Relaxed surfaces of B2O3 (Pbcn)

Miller indices refer to the conventional cell with roughly a = 7.8 Å, b = 4.6 Å, c = 4.1 Å. A slab's termination, or an adsorbate's site, needn't be the most stable one. Unless it was free, the lattice is the bulk crystal's, which may come from another functional.

A (120) slab (40 B and 60 O atoms), relaxed in r2SCAN:
100
Lattice="4.1344 0 0 0 16.342 0 0 0 24.2128" pbc="T T F"
O 2.921 15.953 6.638
O 0.566 1.22 6.703
O 3.44 13.627 6.782
B 3.441 0.804 6.937
O 1.01 12.06 7.101
B 0.547 13.314 7.153
B 2.826 14.756 7.366
O 2.673 1.726 7.715
O 3.15 4.083 7.667
O 1.467 5.76 7.738
O 2.738 10.607 7.694
O 1.363 14.409 7.673
B 1.489 11.039 7.829
B 1.218 1.363 7.958
B 2.709 5.305 7.988
B 3.335 2.92 8.411
O 0.624 2.609 8.651
O 1.103 0.255 8.815
O 3.505 6.182 8.785
O 3.189 8.547 8.767
B 3.332 9.923 8.787
O 3.447 14.949 8.793
B 0.777 15.271 8.826
O 0.683 10.39 8.855
B 0.832 5.841 9.005
B 2.886 7.415 9.482
O 1.439 7.096 9.711
O 2.697 2.972 9.775
B 1.234 3.358 9.812
O 0.986 4.715 9.839
O 3.109 12.895 9.942
B 2.866 14.26 9.997
O 1.399 14.598 10.035
O 2.746 10.554 10.094
B 1.293 10.29 10.272
B 3.333 11.773 10.735
O 3.495 7.405 10.859
B 0.813 7.776 10.886
O 1.014 9.136 10.94
O 3.098 0.961 11.019
B 3.321 2.317 11.01
O 0.64 2.686 11.036
O 0.659 11.494 10.962
O 3.477 14.957 11.179
B 0.801 14.669 11.409
B 2.874 16.197 11.806
O 3.103 5.39 12.037
O 1.421 15.901 12.041
B 2.872 6.744 12.067
O 1.416 7.102 12.107
O 2.718 11.848 12.106
B 1.262 12.205 12.145
O 2.713 3.048 12.171
O 1.032 13.559 12.176
B 1.26 2.752 12.407
B 3.334 4.281 12.804
O 0.658 3.992 13.034
B 0.813 0.29 13.202
O 1.037 1.646 13.194
O 3.494 16.264 13.177
O 3.475 7.455 13.251
O 3.121 9.813 13.272
B 3.322 11.173 13.327
O 0.64 11.544 13.354
B 0.801 7.176 13.478
B 2.842 8.659 13.941
O 1.389 8.395 14.119
O 2.736 4.352 14.177
B 1.269 4.69 14.216
O 1.025 6.054 14.271
O 3.149 14.235 14.373
B 2.9 15.591 14.401
O 1.437 15.978 14.438
O 2.696 11.853 14.502
B 1.248 11.534 14.73
B 3.303 13.108 15.208
O 3.031 2.352 15.398
B 3.358 3.679 15.387
O 0.688 4.001 15.42
O 3.452 8.559 15.358
B 0.802 9.026 15.426
O 0.946 10.402 15.446
O 0.629 12.767 15.428
O 3.51 16.34 15.562
B 0.799 16.029 15.802
B 1.425 13.644 16.225
B 2.917 1.244 16.255
B 2.646 7.91 16.384
O 1.461 0.882 16.498
O 2.771 4.541 16.539
O 1.396 8.343 16.519
O 2.668 13.19 16.475
O 0.985 14.866 16.546
B 1.308 4.193 16.847
B 3.588 5.635 17.06
O 3.125 6.889 17.112
B 0.693 1.803 17.275
O 0.694 5.322 17.431
O 3.569 1.387 17.51
O 1.213 2.997 17.575

A (110) slab (24 B and 36 O atoms), relaxed in r2SCAN:
60
Lattice="4.1344 0 0 0 9.0964 0 0 0 23.834" pbc="T T F"
O 0.628 1.078 6.667
O 1.439 5.626 6.667
B 3.515 0.699 6.997
O 3.153 3.998 6.955
B 2.687 5.248 6.997
O 3.049 8.546 6.955
O 2.725 1.735 7.588
O 3.477 6.283 7.588
B 1.257 1.462 7.883
B 0.81 6.01 7.883
B 3.361 3.064 7.969
B 2.841 7.612 7.969
O 0.655 2.835 8.27
O 1.413 7.383 8.27
O 1.092 0.587 8.965
O 0.975 5.135 8.965
B 1.246 3.812 9.238
B 0.822 8.36 9.238
O 2.717 3.45 9.278
O 3.485 7.998 9.278
B 3.326 3.088 10.631
O 0.648 3.44 10.58
B 2.876 7.636 10.631
O 1.42 7.988 10.58
O 3.088 1.769 10.928
O 3.113 6.317 10.928
O 2.711 4.065 11.595
O 3.49 8.614 11.595
B 2.874 0.861 11.937
B 1.26 3.823 11.897
B 3.327 5.409 11.937
B 0.807 8.371 11.897
O 1.423 0.619 12.239
O 0.644 5.167 12.239
O 1.046 2.915 12.906
O 1.021 7.463 12.906
B 0.809 1.596 13.203
B 1.259 6.144 13.203
O 3.487 1.244 13.254
O 2.715 5.793 13.254
B 2.889 0.872 14.596
O 1.418 1.234 14.556
B 3.313 5.42 14.596
O 0.649 5.782 14.556
O 3.042 4.097 14.869
O 3.159 8.646 14.869
O 3.48 1.85 15.564
O 2.722 6.398 15.564
B 0.774 1.62 15.865
B 1.293 6.168 15.865
B 2.878 3.223 15.951
B 3.324 7.771 15.951
O 1.41 2.949 16.246
O 0.657 7.498 16.246
B 0.62 3.985 16.837
B 1.447 8.533 16.837
O 0.982 0.686 16.879
O 1.085 5.235 16.879
O 3.506 3.606 17.167
O 2.695 8.155 17.167

A (010) slab (24 B and 36 O atoms), relaxed in r2SCAN:
60
Lattice="4.1344 0 0 0 7.8383 0 0 0 25.8312" pbc="T T F"
O 1.034 0 6.572
O 2.709 1.638 6.619
O 3.493 6.2 6.619
B 1.474 1.223 6.905
B 0.593 6.616 6.905
O 3.101 3.919 7.154
B 3.294 2.593 7.498
B 2.908 5.245 7.498
O 0.657 2.158 7.684
O 1.41 5.68 7.684
O 2.725 2.294 8.923
O 3.476 5.545 8.923
B 1.279 2.619 9.018
B 0.788 5.219 9.018
O 3.101 0 9.446
O 1.034 3.919 9.352
B 3.324 1.304 9.872
B 2.877 6.534 9.872
O 0.649 1.649 10.011
O 1.418 6.189 10.011
O 2.717 1.632 11.213
O 3.484 6.206 11.213
B 1.262 1.293 11.34
B 0.806 6.545 11.34
O 1.034 0 11.742
O 3.101 3.919 11.773
B 3.328 2.626 12.183
B 2.874 5.212 12.183
O 0.648 2.28 12.317
O 1.419 5.559 12.317
O 2.715 2.28 13.514
O 3.486 5.559 13.514
B 1.26 2.626 13.648
B 0.807 5.212 13.648
O 3.101 0 14.09
O 1.034 3.919 14.058
B 3.329 1.293 14.491
B 2.873 6.545 14.491
O 0.65 1.632 14.619
O 1.417 6.206 14.619
O 2.716 1.649 15.82
O 3.486 6.189 15.82
B 1.257 1.304 15.959
B 0.81 6.534 15.959
O 1.034 0 16.386
O 3.101 3.919 16.479
B 3.346 2.619 16.813
B 2.856 5.219 16.813
O 0.658 2.294 16.908
O 1.409 5.545 16.908
O 2.724 2.158 18.147
O 3.478 5.68 18.147
B 1.227 2.593 18.334
B 0.84 5.245 18.334
O 1.034 3.919 18.677
B 3.541 1.223 18.926
B 2.66 6.616 18.926
O 0.641 1.638 19.212
O 1.426 6.2 19.212
O 3.101 0 19.259

A (100) slab (16 B and 24 O atoms), relaxed in r2SCAN:
40
Lattice="4.1344 0 0 0 4.6157 0 0 0 28.2264" pbc="T T F"
O 2.62 0.519 6.527
O 0.552 4.097 6.527
B 1.379 0.39 7.082
B 3.447 4.225 7.082
O 1.051 1.096 8.215
O 3.118 3.519 8.215
B 0.806 0.732 9.524
B 2.874 3.884 9.524
O 3.489 0.599 9.881
O 1.422 4.016 9.881
O 1.419 1.712 10.5
O 3.487 2.904 10.5
B 2.872 1.578 10.856
B 0.805 3.038 10.856
O 3.088 1.177 12.152
O 1.021 3.439 12.152
B 3.312 1.578 13.446
B 1.245 3.038 13.446
O 0.63 1.709 13.798
O 2.698 2.907 13.798
O 2.698 0.599 14.428
O 0.63 4.017 14.428
B 1.245 0.73 14.78
B 3.312 3.886 14.78
O 1.021 1.131 16.074
O 3.088 3.485 16.074
B 0.805 0.73 17.37
B 2.872 3.885 17.37
O 3.487 0.596 17.726
O 1.419 4.02 17.726
O 1.422 1.709 18.346
O 3.489 2.907 18.346
B 2.874 1.576 18.702
B 0.806 3.04 18.702
O 3.118 1.212 20.011
O 1.051 3.404 20.011
B 3.447 1.918 21.144
B 1.379 2.698 21.144
O 0.552 1.789 21.699
O 2.62 2.827 21.699
